Computed properties of Rb2NaBi (P63/mmc)

Rb2NaBi was modelled from K2NaBi (P63/mmc; itself a constructed crystal) by replacing K by Rb.

Our DFT code relaxed the cell in HSE06, with our DFT code's soft PAW datasets, plane waves to 420 eV, Gaussian smearing of 0.02 eV. A copy was also relaxed with r2SCAN (our DFT code).

Computing times, on virtual CPUs of a shared AMD EPYC server
Method | k-points | One run
HSE06 (our DFT code) | 5×5×2 | 41 s on 2 CPUs
r2SCAN (our DFT code) | 5×5×2 | 34 s on 1 CPU
r2SCAN+D4 (our DFT code) | 5×5×2 | 20 s on 1 CPU
B3LYP (VASP) | 3×3×1 | not given
One run is the wall time to compute the 8-atom cell from scratch, at fixed geometry with those k-points, plus any analysis of its bands, orbitals and charges, which differs between methods.

Spin-orbit coupling is left out of the properties listed below, though the crystal holds Bi.

The crystal is hexagonal (P63/mmc). Its primitive cell in JSON:
{"lattice_angstrom": [[5.8334, 0.0, 0.0], [-2.9167, 5.0519, 0.0], [0.0, 0.0, 11.9326]], "species": ["Na", "Na", "Rb", "Rb", "Rb", "Rb", "Bi", "Bi"], "fractional": [[0.0, 0.0, 0.25], [0.0, 0.0, 0.75], [0.3333, 0.6667, 0.5872], [0.6667, 0.3333, 0.4128], [0.6667, 0.3333, 0.0872], [0.3333, 0.6667, 0.9128], [0.3333, 0.6667, 0.25], [0.6667, 0.3333, 0.75]]}

Property | Method and value
Band gap (eV) | HSE06 gives 0.32, r2SCAN gives 0.30
Formation energy (eV/atom) | HSE06 gives −0.428, r2SCAN gives −0.508
Volume per atom (Å³) | HSE06 gives 43.96, r2SCAN gives 43.64
Bulk modulus (GPa) | HSE06 gives 12, r2SCAN gives 12

The hybrid B3LYP in the program VASP disagrees on the band gap, giving 0.78 eV. Local-orbital LDA in the program SIESTA disagrees on the volume per atom, giving 39.42 Å³.

At 0 K, PBEsol in our DFT code finds no imaginary vibration at the zone centre, though BEEF-vdW in the program VASP finds it unstable, with imaginary vibration at the zone centre (down to 33i cm⁻¹).